Relaxed crystal structures

BiWSbO6 (Pca21), relaxed in r2SCAN+rVV10:
{"group": "Pca2_1", "cell": {"a": 5.424, "b": 16.243, "c": 5.495}, "sites": [["Bi", "4a", 0.5192, 0.4221, 0.9761], ["Sb", "4a", 0.4781, 0.0754, 0.9179], ["W", "4a", 0.0043, 0.2494, 0.0036], ["O", "4a", 0.043, 0.1367, 0.0794], ["O", "4a", 0.2782, 1.0029, 0.2598], ["O", "4a", 0.2408, 0.4991, 0.258], ["O", "4a", 0.7084, 0.2372, 0.2593], ["O", "4a", 0.2142, 0.2619, 0.3344], ["O", "4a", 0.5543, 0.3603, 0.5674]]}

BiTiSbO6 (P312), relaxed in vdW-DF-cx:
{"group": "P312", "cell": {"a": 5.248, "c": 4.939}, "sites": [["Bi", "1a", 0, 0, 0], ["Ti", "1d", "1/3", "2/3", 0.5], ["Sb", "1f", "2/3", "1/3", 0.5], ["O", "6l", 0.3688, 0.9957, 0.2798]]}

BiPtSbO6 (P312), relaxed in r2SCAN+rVV10:
{"group": "P312", "cell": {"a": 5.273, "c": 4.942}, "sites": [["Bi", "1a", 0, 0, 0], ["Pt", "1d", "1/3", "2/3", 0.5], ["Sb", "1f", "2/3", "1/3", 0.5], ["O", "6l", 0.3646, 0.0019, 0.2801]]}

BiMnSbO6 (P312), relaxed in r2SCAN+rVV10:
{"group": "P312", "cell": {"a": 5.121, "c": 4.962}, "sites": [["Bi", "1a", 0, 0, 0], ["Mn", "1d", "1/3", "2/3", 0.5], ["Sb", "1f", "2/3", "1/3", 0.5], ["O", "6l", 0.3655, 0.9881, 0.2843]]}

BiPdSbO6 (P312), relaxed in vdW-DF-cx:
{"group": "P312", "cell": {"a": 5.257, "c": 4.971}, "sites": [["Bi", "1a", 0, 0, 0], ["Pd", "1d", "1/3", "2/3", 0.5], ["Sb", "1f", "2/3", "1/3", 0.5], ["O", "6l", 0.365, 0.9988, 0.2777]]}

BiGeSbO6 (P312), relaxed in vdW-DF-cx:
{"group": "P312", "cell": {"a": 5.165, "c": 4.999}, "sites": [["Bi", "1a", 0, 0, 0], ["Ge", "1d", "1/3", "2/3", 0.5], ["Sb", "1f", "2/3", "1/3", 0.5], ["O", "6l", 0.3661, 0.9876, 0.2836]]}

Bi2PdGeSb2O12 (P312), relaxed in r2SCAN+rVV10:
{"group": "P312", "cell": {"a": 5.176, "c": 9.959}, "sites": [["Bi", "2g", 0, 0, 0.2523], ["Pd", "1c", "1/3", "2/3", 0], ["Sb", "1e", "2/3", "1/3", 0], ["Sb", "1d", "1/3", "2/3", 0.5], ["Ge", "1f", "2/3", "1/3", 0.5], ["O", "6l", 0.3633, 0.0004, 0.8892], ["O", "6l", 0.3801, 0.0119, 0.3931]]}

Bi3PdGe2Sb3O18 (P312), relaxed in r2SCAN+rVV10:
{"group": "P312", "cell": {"a": 5.16, "c": 14.952}, "sites": [["Bi", "2g", 0, 0, 0.1687], ["Bi", "1b", 0, 0, 0.5], ["Pd", "1c", "1/3", "2/3", 0], ["Sb", "1e", "2/3", "1/3", 0], ["Sb", "2h", "1/3", "2/3", 0.334], ["Ge", "2i", "2/3", "1/3", 0.3344], ["O", "6l", 0.363, 0.0004, 0.926], ["O", "6l", 0.3802, 0.0123, 0.2628], ["O", "6l", 0.9885, 0.6217, 0.4055]]}

Bi5Pd2Ge3Sb5O30 (P312), relaxed in r2SCAN+rVV10:
{"group": "P312", "cell": {"a": 5.166, "c": 24.913}, "sites": [["Bi", "2g", 0, 0, 0.0992], ["Bi", "2g", 0, 0, 0.3015], ["Bi", "1b", 0, 0, 0.5], ["Sb", "1c", "1/3", "2/3", 0], ["Ge", "1e", "2/3", "1/3", 0], ["Pd", "2h", "1/3", "2/3", 0.2003], ["Sb", "2i", "2/3", "1/3", 0.2003], ["Sb", "2h", "1/3", "2/3", 0.4005], ["Ge", "2i", "2/3", "1/3", 0.4008], ["O", "6l", 0.3799, 0.012, 0.9572], ["O", "6l", 0.3632, 0.0004, 0.156], ["O", "6l", 0.9996, 0.6369, 0.2447], ["O", "6l", 0.3804, 0.0123, 0.3578], ["O", "6l", 0.9886, 0.6217, 0.4434]]}

Bi5Pd2Ge3Sb5O30 (C2), relaxed in r2SCAN+rVV10:
{"group": "C2", "cell": {"a": 25.841, "b": 8.957, "c": 4.976, "beta": 90}, "sites": [["Bi", "2a", 0, 0, 0], ["Bi", "4c", 0.2013, -0.0024, 0.0002], ["Bi", "4c", 0.3998, -0.0084, -0.0017], ["Ge", "2b", 0, 0.3286, 0.5], ["Ge", "4c", 0.2001, 0.3294, 0.508], ["Pd", "4c", 0.3997, 0.329, 0.5013], ["Sb", "2b", 0, 0.6597, 0.5], ["Sb", "4c", 0.2009, 0.6612, 0.5003], ["Sb", "4c", 0.3998, 0.6649, 0.4981], ["O", "4c", 0.0361, 0.1871, 0.2848], ["O", "4c", 0.9395, 0.3116, 0.2832], ["O", "4c", 0.0255, 0.4882, 0.2847], ["O", "4c", 0.2346, 0.1854, 0.2901], ["O", "4c", 0.1393, 0.3148, 0.292], ["O", "4c", 0.2258, 0.488, 0.2903], ["O", "4c", 0.836, 0.1875, 0.2781], ["O", "4c", 0.7393, 0.3095, 0.2788], ["O", "4c", 0.8243, 0.4908, 0.2784], ["O", "4c", 0.4358, 0.1747, 0.2827], ["O", "4c", 0.3354, 0.3151, 0.2824], ["O", "4c", 0.4271, 0.4966, 0.2813], ["O", "4c", 0.6369, 0.1756, 0.2806], ["O", "4c", 0.5362, 0.3128, 0.278], ["O", "4c", 0.6278, 0.4979, 0.281]]}

Bi5Pd2Ge3Sb5O30 (C2), relaxed in r2SCAN+rVV10:
{"group": "C2", "cell": {"a": 11.213, "b": 8.958, "c": 11.474, "beta": 91.77}, "sites": [["Bi", "2b", 0, 0, 0.5], ["Bi", "4c", 0.1982, 0.0013, 0.1016], ["Bi", "4c", 0.4006, 0.0016, 0.6996], ["Ge", "2a", 0, 0.3341, 0], ["Ge", "4c", 0.2007, 0.3344, 0.6008], ["Pd", "4c", 0.3989, 0.3347, 0.2004], ["Sb", "2a", 0, 0.664, 0], ["Sb", "4c", 0.202, 0.6659, 0.5973], ["Sb", "4c", 0.3991, 0.6716, 0.1992], ["O", "4c", 0.9498, 0.1917, 0.8857], ["O", "4c", 0.8528, 0.3195, 0.0781], ["O", "4c", 0.9395, 0.4935, 0.9056], ["O", "4c", 0.1485, 0.1892, 0.4885], ["O", "4c", 0.0539, 0.3207, 0.6799], ["O", "4c", 0.1404, 0.4935, 0.5053], ["O", "4c", 0.7489, 0.1928, 0.2846], ["O", "4c", 0.6532, 0.3154, 0.4775], ["O", "4c", 0.737, 0.4953, 0.308], ["O", "4c", 0.3482, 0.181, 0.0839], ["O", "4c", 0.247, 0.3186, 0.2852], ["O", "4c", 0.3393, 0.5029, 0.1008], ["O", "4c", 0.5505, 0.1826, 0.6819], ["O", "4c", 0.4488, 0.3169, 0.883], ["O", "4c", 0.5406, 0.5037, 0.7019]]}
